Relaxed point defects in PtNi2Si4 (C2/m)

Each is one defect in a periodic cell, named by the atoms that it adds and removes. Nearby atoms may have rearranged, and its site needn't be the most stable one. Unless it was free, the lattice is the bulk crystal's, which may come from another functional.

One Ni vacancy (Ni17Pt9Si36), relaxed in r2SCAN:
62
Lattice="-6.7579 -5.5377 4.5298 13.5158 0 -9.0595 9.9581 0 4.6988" pbc="T T T"
Pt 13.513 0 -9.012
Si 11.897 -1.855 -6.11
Si 17.464 0 -6.092
Ni 10.224 0 -6.015
Si 9.047 -1.848 -5.284
Si 14.602 0 -5.263
Pt 6.756 -1.831 -4.515
Pt 12.32 0 -4.465
Si 10.062 -3.776 -3.667
Si 15.618 -1.835 -3.676
Si 10.032 0 -3.7
Si 21.176 0 -3.59
Ni 8.864 -1.884 -2.978
Si 7.163 -3.733 -2.892
Ni 14.444 -3.684 -2.949
Ni 19.993 -1.856 -2.863
Si 7.175 0 -2.875
Ni 14.438 0 -2.944
Si 12.756 -1.845 -2.837
Si 18.311 0 -2.787
Si 5.139 -3.683 -1.58
Si 5.148 0 -1.583
Ni 9.075 -3.801 -1.518
Si 16.297 -3.695 -1.454
Ni 3.458 -1.832 -1.455
Si 10.737 -1.838 -1.531
Si 16.297 0 -1.471
Ni 14.618 -1.845 -1.372
Ni 9.044 0 -1.442
Si 2.289 -3.69 -0.754
Si 13.426 -3.688 -0.655
Si 7.881 -1.873 -0.733
Si 2.281 0 -0.598
Si 13.433 0 -0.646
Pt -0.002 -3.706 0.015
Pt 5.589 -1.858 0.047
Pt 11.134 -3.674 0.105
Pt 11.145 0 0.11
Si 8.86 -3.702 0.854
Si 3.304 -1.761 0.863
Si 14.425 -1.842 0.945
Si 8.864 0 0.878
Ni 2.106 -3.654 1.552
Ni 7.687 -1.854 1.581
Si 0.405 -1.805 1.638
Si 5.998 -3.693 1.692
Ni 13.235 -3.682 1.666
Si 5.989 0 1.68
Ni 13.226 0 1.676
Si 11.556 -1.839 1.77
Si 3.979 -3.7 2.999
Ni 2.317 -1.736 3.012
Ni -3.3 -3.706 3.074
Si 9.539 -1.842 3.076
Ni 7.852 0 3.149
Ni 7.86 -3.693 3.158
Si 1.123 -3.665 3.797
Si 6.668 -1.85 3.875
Pt -1.169 -3.679 4.577
Pt 4.376 -1.864 4.635
Si 7.667 -3.696 5.475
Si 4.798 -3.698 6.3

One Pt vacancy (Ni18Pt8Si36), relaxed in r2SCAN:
62
Lattice="-6.7579 -5.5377 4.5298 13.5158 0 -9.0595 9.9581 0 4.6988" pbc="T T T"
Ni 15.452 0 -7.604
Si 11.93 -1.791 -6.162
Ni 10.207 0 -6.003
Si 17.499 0 -6.028
Si 9.038 -1.854 -5.295
Si 14.609 0 -5.255
Pt 6.758 -1.932 -4.53
Pt 12.328 0 -4.472
Si 10.021 -3.7 -3.708
Si 10.044 0 -3.695
Si 15.624 -1.871 -3.637
Si 21.262 0 -3.572
Ni 8.863 -1.83 -2.975
Ni 14.445 0 -2.953
Si 7.216 -3.717 -2.908
Ni 14.393 -3.725 -2.912
Ni 20.011 -1.841 -2.87
Si 7.164 0 -2.939
Si 12.745 -1.845 -2.835
Si 18.309 0 -2.764
Si 5.172 -3.746 -1.632
Si 5.164 0 -1.597
Si 16.258 -3.717 -1.453
Ni 3.463 -1.841 -1.491
Si 10.729 -1.845 -1.526
Ni 9.081 -3.725 -1.449
Ni 14.611 -1.83 -1.386
Ni 9.029 0 -1.408
Si 16.309 0 -1.422
Si 2.28 -3.683 -0.765
Si 2.212 0 -0.789
Si 13.453 -3.7 -0.653
Si 7.85 -1.871 -0.724
Si 13.43 0 -0.666
Pt 0 -3.606 0
Pt 5.563 -1.862 0.03
Pt 11.153 -3.676 0.139
Pt 11.146 0 0.112
Si 3.263 -1.838 0.822
Si 8.866 -3.666 0.893
Si 14.435 -1.854 0.934
Si 8.864 0 0.894
Ni 2.105 -3.708 1.555
Si 0.458 -1.821 1.622
Ni 7.635 -1.812 1.618
Ni 13.267 0 1.642
Si 5.987 -3.693 1.695
Ni 13.253 -3.697 1.66
Si 5.975 0 1.668
Si 11.544 -1.791 1.801
Ni -3.295 -3.697 3.039
Si 3.971 -3.693 3.004
Ni 7.853 -3.708 3.144
Ni 2.323 -1.812 3.081
Si 9.5 -1.821 3.077
Ni 8.022 0 3.243
Si 1.092 -3.666 3.806
Si 6.695 -1.838 3.877
Pt -1.195 -3.676 4.56
Pt 4.395 -1.862 4.669
Si 7.678 -3.683 5.464
Si 4.786 -3.746 6.331

One Si vacancy (Ni18Pt9Si35), relaxed in r2SCAN:
62
Lattice="-6.7579 -5.5377 4.5298 13.5158 0 -9.0595 9.9581 0 4.6988" pbc="T T T"
Ni 15.597 0 -7.568
Si 11.913 -1.842 -6.096
Si 17.377 0 -6.057
Ni 10.258 0 -6.02
Si 9.045 -1.856 -5.314
Pt 6.772 -1.886 -4.496
Pt 17.877 -1.822 -4.403
Pt 12.311 0 -4.416
Si 10.056 -3.699 -3.714
Si 15.517 -1.764 -3.72
Si 10.053 0 -3.742
Si 21.19 0 -3.602
Ni 8.893 -1.813 -3.012
Ni 14.432 -3.681 -2.931
Ni 19.986 -1.835 -2.875
Si 7.187 0 -2.898
Ni 14.372 0 -2.861
Si 7.205 -3.755 -2.834
Si 12.788 -1.85 -2.841
Si 18.297 0 -2.755
Si 5.155 -3.696 -1.567
Si 5.176 0 -1.593
Ni 9.115 -3.656 -1.48
Si 16.292 -3.682 -1.491
Ni 3.489 -1.852 -1.498
Si 10.76 -1.85 -1.527
Ni 9.065 0 -1.425
Si 16.294 0 -1.428
Ni 14.635 -1.857 -1.343
Si 2.288 -3.682 -0.784
Si 2.29 0 -0.786
Si 13.413 -3.689 -0.652
Si 7.879 -1.862 -0.716
Si 13.439 0 -0.642
Pt 0.014 -3.652 0.033
Pt 11.119 -3.715 0.127
Pt 5.583 -1.823 0.053
Pt 11.157 0 0.12
Si 8.759 -3.774 0.81
Si 3.299 -1.839 0.816
Si 8.858 0 0.882
Si 14.444 -1.863 0.958
Ni 2.135 -3.725 1.518
Ni 7.674 -1.857 1.599
Si 6.03 -3.687 1.688
Ni 13.228 -3.703 1.655
Si 0.447 -1.782 1.696
Si 11.561 -1.849 1.747
Si 5.934 0 1.736
Ni 13.258 0 1.663
Ni -3.269 -3.686 3.032
Si 4.003 -3.687 3.003
Ni 2.358 -1.882 3.05
Si 9.534 -1.856 3.039
Ni 7.823 0 3.147
Ni 7.877 -3.681 3.186
Si 1.121 -3.676 3.814
Si 6.655 -1.849 3.878
Pt -1.175 -3.714 4.582
Pt 9.945 0 4.654
Si 7.686 -3.675 5.488
Si 4.803 -3.688 6.276
